Relaxed structures: amorphous SiO2/HfO2 with an oxide layer of 75% Ge and 25% Ag

Each slab has the added oxide between SiO2 below and HfO2 above. Learned potentials melted, quenched and relaxed it. DFT then relaxed only its middle, for up to 12 steps.

A slab (Ag2Ge6Hf24O109Si24), relaxed in r2SCAN:
165
Lattice="10.5 0 0 0 10.5 0 0 0 29" pbc="T T F"
O 6.755 5.609 5.303
O 3.919 6.022 5.293
O 9.316 6.219 5.311
O 10.026 8.776 5.309
O 8.464 3.611 5.477
O 1.366 6.71 5.476
O 8.96 0.891 5.692
Si 8.218 5.173 5.876
Si 10.4 7.28 5.877
O 2.693 2.35 5.99
O 5.055 3.831 6.044
Si 5.292 5.45 5.976
O 0.951 0.298 6.157
Si 9.948 10.167 6.16
Si 2.692 6.386 6.327
Si 8.991 2.382 6.396
O 4.995 1.237 6.684
Si 4.161 2.634 6.662
O 0.071 2.704 6.669
Si 1.38 1.749 6.755
O 3.12 7.67 7.222
O 5.401 6.365 7.343
O 5.299 9.043 7.296
O 2.547 5.173 7.421
O 8.339 5.241 7.495
O 10.437 7.407 7.508
O 9.418 9.768 7.658
Si 5.199 0.071 7.811
O 8.08 2.36 7.75
Si 4.609 7.704 7.879
O 3.86 3.095 8.184
O 1.715 1.569 8.319
O 6.625 0.3 8.518
Si 9.597 8.398 8.508
Si 3.162 4.442 8.748
O 3.906 0.121 8.789
O 8.208 7.57 8.777
Si 8.342 5.941 8.936
Si 7.567 1.495 9.072
Si 2.56 0.767 9.429
O 4.913 7.585 9.468
O 4.303 5.126 9.636
O 6.907 5.545 9.573
O 1.977 4.173 9.792
O 9.643 5.624 9.867
O 1.454 10.229 9.91
O 8.507 0.569 10.049
Si 5.475 6.149 10.023
O 10.217 8.488 9.979
O 6.907 2.58 10.115
O 2.945 1.587 10.739
Si 0.545 9.464 10.971
Si 1.967 4.501 11.372
Si 9.885 5.587 11.5
Si 8.388 0.131 11.634
O 5.673 6.237 11.62
Si 6.636 2.517 11.74
O 2.4 6.055 11.675
O 0.399 4.335 11.791
O 1.635 8.697 11.872
O 9.957 10.246 11.915
O 5.17 1.923 11.976
O 8.392 5.52 12.001
O 7.4 9.371 12.091
Si 3.572 2.01 12.157
O 2.98 3.567 12.241
O 7.767 1.486 12.343
O 0.063 6.79 12.383
O 6.58 3.942 12.537
Si 6.876 5.546 12.482
Si 1.644 7.242 12.547
O 3.2 1.149 13.443
Ge 6.793 8.482 13.534
O 6.932 6.673 13.675
O 2.404 7.391 13.961
O 5.205 8.774 14.141
Ag 2.732 4.979 14.185
O 9.25 3.815 14.328
O 8.046 8.745 14.71
O 1.518 2.7 14.91
O 4.211 3.167 15.114
Ge 0.264 3.846 15.21
Hf 3.043 1.518 15.401
Ag 8.538 6.416 15.435
Hf 3.733 8.077 15.36
O 7.88 1.07 15.532
O 6.655 4.345 15.453
O 0.8 5.473 15.528
O 10.339 9.881 15.509
O 4.373 6.106 15.658
O 2.779 9.862 15.653
Hf 8.098 3.012 15.768
Ge 8.641 9.998 15.794
Ge 4.994 4.519 15.899
O 9.977 2.933 16.564
O 2.353 7.662 16.997
Hf 1.141 9.562 17.006
O 4.43 1.357 17.217
O 1.974 1.084 17.266
O 9.27 5.24 17.263
O 4.98 8.488 17.339
O 7.954 9.351 17.337
Hf 0.71 6.122 17.538
O 4.731 4.037 17.609
O 10.302 7.947 17.572
O 10.096 0.594 17.794
O 7.296 3.188 17.838
O 1.614 4.192 17.764
Ge 5.681 2.385 18.034
Hf 0.635 2.383 18.13
O 6.641 0.814 18.303
Ge 6.106 9.544 18.274
Hf 3.471 7.788 18.893
O 2.23 9.553 18.859
Hf 3.267 0.81 18.985
Hf 8.403 4.721 18.974
O 7.384 6.325 18.977
Hf 8.753 7.842 19.009
Hf 8.624 0.515 19.101
Hf 3.214 4.465 19.095
O 2.12 6.231 19.063
O 2.198 2.462 19.469
O 4.775 2.488 19.548
O 9.609 2.554 19.466
O 4.518 6.088 19.496
O 9.959 6.062 19.5
O 4.683 9.694 19.483
O 7.27 9.242 19.574
O 9.813 9.503 19.642
O 3.462 0.808 21.169
O 8.712 0.813 21.167
O 3.465 4.308 21.17
O 8.715 4.314 21.169
O 3.467 7.813 21.172
O 8.719 7.806 21.17
O 0.737 0.807 21.363
O 5.986 0.809 21.366
O 0.74 4.308 21.365
O 5.99 4.309 21.364
O 0.745 7.807 21.364
O 5.992 7.806 21.366
Hf 10.125 9.556 21.65
Hf 4.872 2.559 21.653
Hf 10.123 2.558 21.651
Hf 4.876 6.058 21.654
Hf 10.124 6.059 21.654
Hf 4.873 9.557 21.654
Hf 2.208 0.806 22.752
Hf 7.457 0.808 22.751
Hf 2.208 4.306 22.754
Hf 7.46 4.308 22.753
Hf 2.211 7.807 22.755
Hf 7.462 7.807 22.754
O 3.499 2.558 23.122
O 8.749 2.561 23.119
O 3.502 6.056 23.123
O 8.753 6.058 23.125
O 3.502 9.559 23.127
O 8.752 9.56 23.118
O 1.059 2.556 23.18
O 6.309 2.56 23.181
O 1.061 6.058 23.183
O 6.312 6.058 23.183
O 1.06 9.556 23.179
O 6.311 9.557 23.18

A slab (Ag2Ge6Hf24O109Si24), relaxed in r2SCAN:
165
Lattice="10.5 0 0 0 10.5 0 0 0 29" pbc="T T F"
O 10.116 6.56 5.346
O 10.09 9.16 5.276
O 9.346 1.275 5.361
O 9.196 4.045 5.492
O 2.081 8.043 5.586
Si 0.441 7.893 5.858
O 7.469 5.895 6.026
Si 9.087 5.543 6.137
O 7.614 9.796 6.149
Si 9.2 10.285 6.052
O 4.703 9.292 6.176
O 5.853 1.203 6.343
Si 9.341 2.633 6.281
O 4.55 5.86 6.333
Si 3.198 8.731 6.658
Si 6.062 10.117 6.688
O 5.995 3.833 6.804
Si 6.083 5.442 6.8
O 0.166 2.857 7.183
Si 6.465 2.39 7.286
O 8.076 2.392 7.261
O 2.293 9.936 7.252
Si 3.392 6.002 7.534
O 0.282 7.858 7.499
O 10.027 10.475 7.457
O 1.754 5.787 7.601
O 9.614 5.577 7.714
O 3.493 7.612 7.811
O 6.267 6.156 8.243
Si 1.002 10.329 8.152
Si 0.398 6.431 8.31
O 6.15 9.936 8.304
O 3.85 4.76 8.504
O 1.461 1.271 8.733
Si 0.568 2.601 8.725
O 6.029 2.026 8.803
Si 6.443 0.574 9.411
O 1.418 3.769 9.414
Si 5.237 5.462 9.424
O 0.819 9.42 9.498
O 9.781 2.367 9.654
O 0.263 6.445 9.887
O 7.943 0.635 9.977
O 5.935 4.204 10.089
O 3.227 9.688 10.422
O 5.539 0.246 10.652
Si 8.764 1.801 10.745
O 5.01 6.518 10.701
Si 1.714 9.293 10.824
Si 1.944 3.653 10.937
O 3.387 2.905 10.971
O 7.909 3.078 11.238
Si 0.948 6.47 11.363
O 1.868 7.787 11.372
Si 4.41 10.006 11.445
Si 6.412 3.561 11.484
O 1.906 5.166 11.509
O 0.996 2.687 11.816
O 1.213 10.216 12.042
O 9.359 1.13 12.103
O 5.613 2.309 12.091
Si 5.338 7.136 12.21
O 5.083 8.736 12.151
Si 4.033 2.216 12.3
O 10.296 6.63 12.48
O 3.84 0.59 12.553
Ge 0.515 1.189 12.6
O 6.027 4.652 12.605
O 6.88 6.998 12.859
O 3.406 2.981 13.545
O 4.435 6.74 13.524
O 8.481 4.555 13.679
Ge 7.021 5.448 13.765
Si 10.243 7.494 13.9
O 9.505 8.864 13.94
O 0.977 4.418 14.1
O 1.034 1.507 14.237
Ag 7.398 9.259 14.172
O 1.342 7.627 14.267
Ge 1.947 3.014 14.523
Ge 9.876 4.721 14.765
Ag 4.152 10.37 14.881
O 9.663 6.441 15.052
Si 4.788 6.859 15.12
O 6.006 5.654 15.308
O 6.644 3.186 15.424
O 5.55 8.157 15.7
O 6.391 0.132 15.819
O 3.382 6.49 15.863
Ge 1.979 7.606 15.851
O 2.764 3.121 16.017
O 9.713 3.552 15.979
O 2.803 9.104 16.182
Ge 6.711 1.724 16.369
Hf 6.186 4.254 17.073
O 0.911 7.505 17.284
O 5.357 2.356 17.445
O 8.001 2.172 17.534
Hf 6.281 9.102 17.492
O 4.394 4.883 17.747
O 7.994 4.875 17.732
O 8.17 10.113 17.709
O 0.935 2.363 17.812
O 0.958 4.866 17.773
O 4.568 10.33 17.81
Hf 2.58 3.635 17.885
Hf 9.728 3.518 17.971
O 7.711 7.691 18.042
O 1.011 10.01 18.005
Hf 9.75 8.933 18.148
Hf 3.005 9.08 18.223
O 4.864 7.846 18.346
O 2.988 2.191 19.232
Hf 0.998 6.229 19.241
Hf 1.045 1.04 19.306
Hf 7.988 1.011 19.333
Hf 4.794 1.205 19.327
Hf 4.364 6.185 19.325
Hf 8.101 6.177 19.279
O 2.624 7.43 19.37
O 9.858 7.42 19.442
O 9.695 2.136 19.519
O 2.705 4.918 19.742
O 9.744 4.891 19.701
O 6.241 5.41 19.683
O 6.336 10.104 19.655
O 6.423 2.204 19.767
O 9.733 10.113 19.791
O 2.805 10.256 19.828
O 1.021 0.841 21.426
O 4.533 0.836 21.431
O 8.033 0.841 21.428
O 1.016 6.089 21.424
O 4.532 6.086 21.425
O 8.02 6.091 21.427
O 1.022 3.565 21.617
O 4.524 3.56 21.615
O 8.022 3.564 21.619
O 1.027 8.816 21.613
O 4.529 8.813 21.618
O 8.028 8.814 21.624
Hf 2.773 4.679 21.905
Hf 6.273 4.683 21.909
Hf 9.771 4.684 21.907
Hf 2.778 9.932 21.91
Hf 6.28 9.931 21.913
Hf 9.777 9.936 21.91
Hf 1.022 2.099 23.009
Hf 4.526 2.098 23.01
Hf 8.025 2.098 23.01
Hf 1.024 7.349 23.004
Hf 4.527 7.345 23.007
Hf 8.026 7.346 23.011
O 2.775 0.807 23.377
O 6.281 0.808 23.381
O 9.778 0.807 23.384
O 2.774 3.248 23.435
O 6.271 3.249 23.439
O 9.772 3.25 23.437
O 2.774 6.056 23.369
O 6.275 6.056 23.383
O 9.771 6.057 23.379
O 2.775 8.496 23.435
O 6.275 8.498 23.44
O 9.78 8.499 23.437

A slab (Ag2Ge6Hf24O109Si24), relaxed in r2SCAN:
165
Lattice="10.5 0 0 0 10.5 0 0 0 29" pbc="T T F"
O 8.869 8.301 5.298
O 10.175 5.834 5.419
O 6.502 7.397 5.545
O 6.655 10.052 5.548
O 0.759 0.532 5.556
O 0.396 3.266 5.601
O 6.299 2.237 5.685
O 8.28 4 5.7
O 0.887 8.255 5.86
Si 7.415 8.677 5.942
Si 10.03 7.358 5.986
Si 9.808 4.388 6.094
O 5.803 4.938 6.097
Si 6.811 3.659 6.291
Si 0.844 1.93 6.406
Si 6.358 0.833 6.529
Si 0.954 9.727 6.541
Si 6.037 6.415 6.74
O 2.39 1.992 6.969
O 4.859 0.7 7.245
O 2.43 9.941 7.209
O 7.738 0.859 7.428
O 4.779 7.23 7.382
O 9.678 7.114 7.549
O 10.222 1.77 7.606
O 7.6 8.695 7.585
O 10.159 9.803 7.563
Si 3.263 0.778 7.68
O 9.866 4.404 7.709
O 6.827 3.411 7.888
O 7.197 6.24 7.899
Si 9.21 0.554 8.075
Si 8.287 7.394 8.317
O 2.878 5.903 8.45
O 4.265 3.652 8.707
Si 3.914 7.117 8.726
Si 5.816 3.273 9.127
Si 10.48 4.51 9.225
O 3.164 8.458 9.152
O 3.079 0.697 9.275
O 1.509 3.866 9.322
Si 3.003 4.509 9.315
O 6.056 1.773 9.627
O 9.123 0.337 9.694
O 0.246 6.038 9.774
O 4.979 6.766 9.921
O 8.626 7.587 9.867
Si 3.511 9.791 9.994
O 5.064 9.905 10.221
O 9.4 3.865 10.267
O 6.15 4.362 10.274
Si 10.094 7.304 10.521
O 0.514 8.661 10.544
Si 5.831 0.7 10.826
O 3.586 4.868 10.851
Si 5.157 5.488 10.884
Si 8.651 0.29 11.275
O 7.121 10.382 11.275
O 2.76 9.703 11.399
O 0.66 0.761 11.562
Si 1.182 9.724 11.598
O 8.629 1.814 11.821
Si 9.079 3.359 11.803
O 5.168 1.529 12.001
O 9.86 6.918 12.087
O 5.81 5.868 12.294
O 9.167 9.625 12.368
O 2.529 2.412 12.541
O 0.063 3.298 12.5
O 7.942 4.217 12.599
Si 1.006 1.953 12.71
Ag 2.211 4.781 12.869
O 1.027 9.089 13.122
Ge 9.922 8.25 13.209
Si 6.728 5.021 13.386
Hf 4.302 2.122 13.676
O 0.647 1.276 14.126
O 5.555 4.128 14.131
O 3.373 0.299 14.258
O 7.479 6.09 14.366
O 10.116 7.508 14.765
O 2.195 5.675 14.902
O 3.219 3.199 15.03
Hf 1.53 10.21 15.015
O 5.502 1.307 15.075
Ge 1.222 6.991 15.535
O 2.297 8.346 15.483
Hf 4.124 4.822 15.706
Ge 4.342 0.303 15.884
O 5.336 6.625 15.885
Ge 7.121 6.944 15.88
O 7.411 8.656 16.043
Ag 1.506 3.301 16.322
O 4.816 9.109 16.271
O 2.677 0.524 16.575
O 0.347 9.871 16.591
O 0.688 6.602 17.139
Ge 4.365 7.609 17.21
O 4.782 3.911 17.254
O 7.798 6.184 17.298
O 3.483 6.052 17.454
O 5.005 0.632 17.602
Hf 6.538 9.674 17.637
O 7.959 0.654 17.672
O 8.17 3.451 17.969
O 0.683 4.042 18.194
Hf 1.976 10.029 18.192
Hf 9.557 10.009 18.21
O 0.639 1.113 18.329
O 5.741 7.878 18.342
O 3.022 8.282 18.312
Ge 9.494 4.281 18.665
O 8.095 8.711 18.733
Hf 1.537 6.914 18.875
O 0.597 8.752 19.007
Hf 4.424 4.633 19.057
Hf 7.544 6.835 19.173
O 3.12 3.017 19.305
Hf 4.587 1.511 19.37
Hf 7.813 1.949 19.369
O 5.895 2.969 19.506
O 9.418 5.831 19.536
Hf 1.14 2.49 19.578
O 6.259 0.355 19.775
O 2.739 0.466 19.771
O 2.689 5.583 19.842
O 6.068 5.617 19.785
O 9.317 0.466 19.896
O 9.654 3.073 19.989
O 4.383 1.648 21.464
O 0.879 1.653 21.465
O 7.887 1.652 21.468
O 0.883 6.903 21.477
O 4.385 6.898 21.473
O 7.89 6.901 21.472
O 0.886 4.376 21.672
O 4.382 4.372 21.662
O 7.888 4.375 21.667
O 0.887 9.623 21.664
O 4.388 9.621 21.659
O 7.891 9.623 21.662
Hf 2.637 0.238 21.944
Hf 6.139 0.239 21.948
Hf 9.638 0.242 21.95
Hf 2.635 5.49 21.96
Hf 6.135 5.489 21.953
Hf 9.637 5.492 21.961
Hf 4.383 2.901 23.05
Hf 0.884 2.901 23.055
Hf 7.885 2.903 23.054
Hf 0.887 8.157 23.059
Hf 4.388 8.155 23.054
Hf 7.889 8.155 23.055
O 2.633 1.607 23.415
O 6.134 1.608 23.42
O 9.635 1.61 23.425
O 2.637 6.862 23.431
O 6.14 6.859 23.425
O 9.636 6.862 23.434
O 2.637 4.049 23.487
O 6.131 4.049 23.477
O 9.634 4.052 23.487
O 2.64 9.304 23.478
O 6.138 9.301 23.476
O 9.638 9.306 23.482

A slab (Ag2Ge6Hf24O109Si24), relaxed in r2SCAN:
165
Lattice="10.5 0 0 0 10.5 0 0 0 29" pbc="T T F"
O 4.819 0.511 5.303
O 2.461 5.691 5.467
O 5.513 8.206 5.455
O 10.147 10.12 5.543
O 2.208 0.648 5.631
O 5.112 5.533 5.644
O 7.657 6.452 5.609
O 1.726 8.403 5.57
O 7.354 10.024 5.571
O 3.628 3.132 5.657
O 10.402 6.494 5.837
Si 5.764 9.775 5.899
Si 3.611 1.467 5.98
Si 6.106 6.777 6.047
Si 1.202 9.896 6.05
Si 3.704 4.766 6.07
Si 1.471 6.856 6.105
Si 8.765 9.824 6.388
Si 8.962 6.721 6.579
O 8.879 8.307 6.984
O 5.441 9.821 7.506
O 8.666 0.412 7.578
O 3.866 1.414 7.58
O 8.414 3.063 7.725
O 3.632 4.993 7.69
O 1.766 6.825 7.714
O 6.324 6.992 7.653
O 1.096 9.805 7.654
O 8.94 5.704 7.859
Si 5.03 0.634 8.397
O 6.371 1.542 8.447
Si 7.987 1.631 8.375
Si 3.048 6.274 8.535
Si 8.961 4.293 8.655
O 4.09 7.516 8.733
O 0.04 3.918 9.016
Si 5.637 7.216 9.104
Si 0.989 10.324 9.206
O 0.821 1.439 9.259
O 5.803 5.729 9.756
O 4.476 0.823 9.899
O 8.465 1.33 9.9
O 8.066 4.361 9.946
O 2.578 5.722 9.981
O 5.997 8.515 10.014
O 10.19 9.806 10.015
Si 0.64 2.836 10.096
O 2.182 9.675 10.146
Si 6.619 4.611 10.596
O 2.119 2.993 10.729
O 5.892 3.14 10.655
Si 9.006 0.075 10.803
Si 5.225 1.686 11.086
O 8.08 9.312 11.111
O 10.195 2.96 11.424
Si 6.506 9.323 11.357
Si 2.831 6.059 11.53
O 6.144 0.421 11.62
O 4.293 6.709 11.715
Ge 2.192 9.142 11.816
O 1.781 7.335 11.889
O 7.024 5.366 11.969
O 9.241 0.753 12.249
O 4.134 2.213 12.161
Si 2.75 3.071 12.223
O 2.755 4.716 12.45
O 3.782 9.117 12.488
Si 9.288 2.331 12.623
O 6.163 8.395 12.641
O 7.819 3.052 12.729
Si 4.678 7.805 12.858
O 1.292 10.172 12.917
Si 7.437 4.545 13.308
Ag 0.177 7.292 13.295
O 1.981 2.36 13.464
O 9.839 2.457 14.118
O 6.029 4.568 14.114
Ge 1.831 0.783 14.248
O 8.67 5.058 14.233
O 4.377 7.062 14.257
O 3.342 0.072 14.818
O 9.406 7.701 14.813
Ge 5.489 5.943 15.081
Ag 9.934 9.646 15.324
O 6.745 7.09 15.465
O 0.823 0.85 15.667
Hf 9.353 3.431 15.774
Hf 8.566 6.464 15.997
O 0.126 4.839 16.305
Ge 3.967 0.166 16.439
O 5.435 1.059 16.493
O 7.827 4.512 16.504
O 4.921 5.142 16.479
O 9.746 2.422 17.419
O 4.303 9.2 17.435
O 2.85 0.9 17.622
O 9.794 7.014 17.686
O 9.609 10.055 17.709
Hf 0.632 0.89 17.856
Hf 6.242 4.575 17.915
Ge 0.817 4.699 17.943
O 7.343 6.549 17.897
O 1.681 3.166 18.008
O 1.507 9.336 17.968
O 7.302 2.731 18.077
O 1.703 6.278 18.163
O 6.906 9.828 18.238
Hf 6.021 1.245 18.401
Hf 5.912 8.05 18.408
Ge 0.652 7.9 18.543
O 4.869 3.164 18.555
O 5.09 6.046 18.863
O 9.989 4.654 19.153
Hf 3.182 9.815 19.316
Hf 3.158 2.621 19.381
Hf 8.787 2.792 19.411
Hf 8.636 9.912 19.422
Hf 8.654 6.409 19.459
O 4.515 0.849 19.631
O 9.917 1.132 19.61
Hf 3.317 6.371 19.575
O 7.475 4.648 19.847
O 9.908 8.156 19.821
O 4.486 8.256 19.756
O 1.944 0.978 19.892
O 2.013 8.004 19.936
O 7.428 1.122 19.987
O 2.517 4.542 19.979
O 7.337 8.018 19.953
O 3.286 2.814 21.587
O 8.539 2.814 21.605
O 3.282 6.312 21.586
O 8.534 6.318 21.604
O 3.288 9.827 21.588
O 8.543 9.824 21.605
O 0.757 2.814 21.791
O 6.013 2.816 21.797
O 0.754 6.313 21.788
O 6.008 6.318 21.791
O 0.759 9.816 21.793
O 6.014 9.819 21.796
Hf 1.874 1.066 22.073
Hf 7.128 1.067 22.09
Hf 1.87 4.564 22.071
Hf 7.124 4.567 22.087
Hf 1.869 8.065 22.069
Hf 7.123 8.067 22.088
Hf 4.533 2.815 23.178
Hf 9.791 2.812 23.188
Hf 4.532 6.315 23.175
Hf 9.788 6.312 23.187
Hf 4.536 9.819 23.176
Hf 9.793 9.814 23.188
O 3.243 1.071 23.549
O 3.239 4.567 23.544
O 3.24 8.068 23.538
O 0.44 1.063 23.608
O 5.683 1.066 23.61
O 8.497 1.066 23.567
O 0.436 4.563 23.605
O 5.679 4.569 23.605
O 8.493 4.565 23.561
O 0.436 8.06 23.603
O 5.678 8.066 23.607
O 8.493 8.067 23.561

A slab (Ag2Ge6Hf24O109Si24), relaxed in r2SCAN:
165
Lattice="10.5 0 0 0 10.5 0 0 0 29" pbc="T T F"
O 3.032 5.545 5.242
O 3.666 2.724 5.319
O 1.016 7.548 5.277
O 8.821 7.913 5.544
O 10.329 9.98 5.468
O 4.324 0.111 5.704
O 6.169 8.656 5.667
O 1.853 0.997 5.85
O 6.963 6.157 5.907
Si 2.386 6.914 5.924
O 3.54 8.05 5.905
Si 10.304 8.427 5.946
O 9.912 2.078 5.964
Si 3.625 4.202 6.009
Si 3.38 1.358 6.171
Si 7.364 7.682 6.211
Si 4.714 9.126 6.248
Si 0.332 0.782 6.286
O 7.902 3.769 6.396
O 5.187 4.408 6.376
O 10.488 4.592 6.688
Si 9.413 3.357 6.831
Si 6.7 4.818 6.753
O 2.556 3.998 7.232
O 1.871 6.428 7.408
Si 1.29 4.928 7.644
O 10.494 8.426 7.576
O 3.558 1.579 7.778
O 7.48 7.823 7.81
O 4.841 9.188 7.85
O 0.295 0.471 7.89
O 9.469 2.91 8.392
O 6.757 5.049 8.365
Si 10.331 9.633 8.665
O 4.723 3.605 8.992
O 0.899 4.639 9.133
O 8.78 9.656 9.143
Si 4.138 2.103 9.168
Si 7.693 8.455 9.278
Si 5.048 9.822 9.329
O 5.24 0.941 9.466
Si 5.676 4.772 9.538
Si 10.16 3.711 9.653
O 6.369 9.105 9.901
O 4.672 5.991 10.02
O 0.658 9.192 9.991
O 9.143 4.884 10.099
O 3.773 9.407 10.213
O 2.994 2.193 10.299
O 8.091 7.27 10.303
O 0.48 2.887 10.789
O 6.341 4.335 10.937
Si 9.017 6.194 11.054
O 8.356 2.677 11.337
Si 2.037 3.063 11.273
O 2.516 4.627 11.258
O 10.421 6.919 11.368
Si 0.636 8.386 11.415
Ge 3.887 5.627 11.564
O 2.208 8.079 11.795
Si 3.343 9.275 11.763
Si 7.549 4.002 11.962
O 6.395 0.526 12.122
O 2.603 0.108 12.247
O 8.298 5.42 12.324
O 10.365 9.281 12.503
Ge 7.646 1.623 12.614
O 4.612 8.916 12.681
O 2.149 2.574 12.804
O 4.431 5.909 13.082
Ge 6.143 9.624 13.196
O 7.024 3.172 13.281
Si 2.219 1.088 13.482
O 7.411 8.551 13.549
O 8.722 0.682 13.572
Si 10.024 10.196 13.802
O 0.758 0.708 14.028
Ag 6.207 6.783 14.214
O 3.266 1.015 14.662
O 5.995 10.405 14.794
O 9.64 9.399 15.129
Ag 1.425 4.581 15.587
O 6.918 4.658 15.677
Hf 4.404 0.13 16.02
O 3.545 8.863 16.017
Hf 7.846 9.939 15.966
O 9.946 3.474 16.087
O 4.41 6.014 16.136
O 9.402 6.219 16.228
Ge 8.655 4.658 16.265
O 7.891 1.471 16.38
O 4.785 2.088 16.606
Si 5.666 5.162 16.636
O 7.011 8.256 16.577
O 1.574 6.191 17.224
Hf 3.272 7.415 17.288
O 6.063 0.081 17.486
Hf 10.249 7.473 17.617
O 9.051 9.583 17.661
Hf 6.662 2.103 17.756
O 5.135 4.048 17.765
O 6.414 5.997 17.812
O 1.724 3.464 17.854
O 8.3 4.012 17.919
O 1.498 8.582 17.908
O 3.275 0.459 18.078
Hf 10.084 2.626 18.111
Hf 3.594 2.503 18.177
Ge 6.756 7.767 18.278
O 5.003 8.237 18.364
O 0.669 1.108 18.574
O 8.474 7.273 18.59
O 8.42 1.406 18.999
Hf 1.671 5.076 19.142
O 3.382 6.233 19.086
O 5.211 1.701 19.246
O 10.453 6.206 19.202
Hf 1.585 10.031 19.25
Hf 5.015 10.174 19.3
Ge 8.696 10.165 19.334
Hf 5.2 5.31 19.527
Hf 8.368 5.439 19.522
O 7.046 9.358 19.666
O 3.4 3.795 19.842
O 10.299 3.756 19.75
O 6.806 4.013 19.91
O 10.205 9.303 19.884
O 6.664 6.658 20.013
O 3.32 9.27 19.964
O 1.571 5.075 21.519
O 5.08 5.075 21.515
O 8.576 5.074 21.518
O 1.575 10.328 21.518
O 5.082 10.33 21.513
O 8.585 10.324 21.522
O 8.575 2.546 21.708
O 1.575 2.551 21.707
O 5.078 2.553 21.708
O 1.579 7.803 21.71
O 5.083 7.805 21.698
O 8.585 7.8 21.71
Hf 3.326 3.671 22
Hf 6.829 3.671 22.002
Hf 10.324 3.67 22
Hf 3.332 8.922 21.996
Hf 6.836 8.923 21.997
Hf 10.332 8.923 22.008
Hf 1.577 1.086 23.099
Hf 5.079 1.088 23.097
Hf 8.578 1.086 23.103
Hf 1.576 6.337 23.099
Hf 5.079 6.34 23.092
Hf 8.578 6.335 23.1
O 3.326 2.239 23.527
O 6.827 2.24 23.532
O 10.326 2.238 23.528
O 6.829 5.049 23.471
O 10.326 5.046 23.471
O 3.327 5.05 23.465
O 3.332 7.489 23.521
O 6.827 7.49 23.522
O 10.329 7.488 23.535
O 3.333 10.298 23.464
O 6.83 10.299 23.466
O 10.332 10.297 23.479
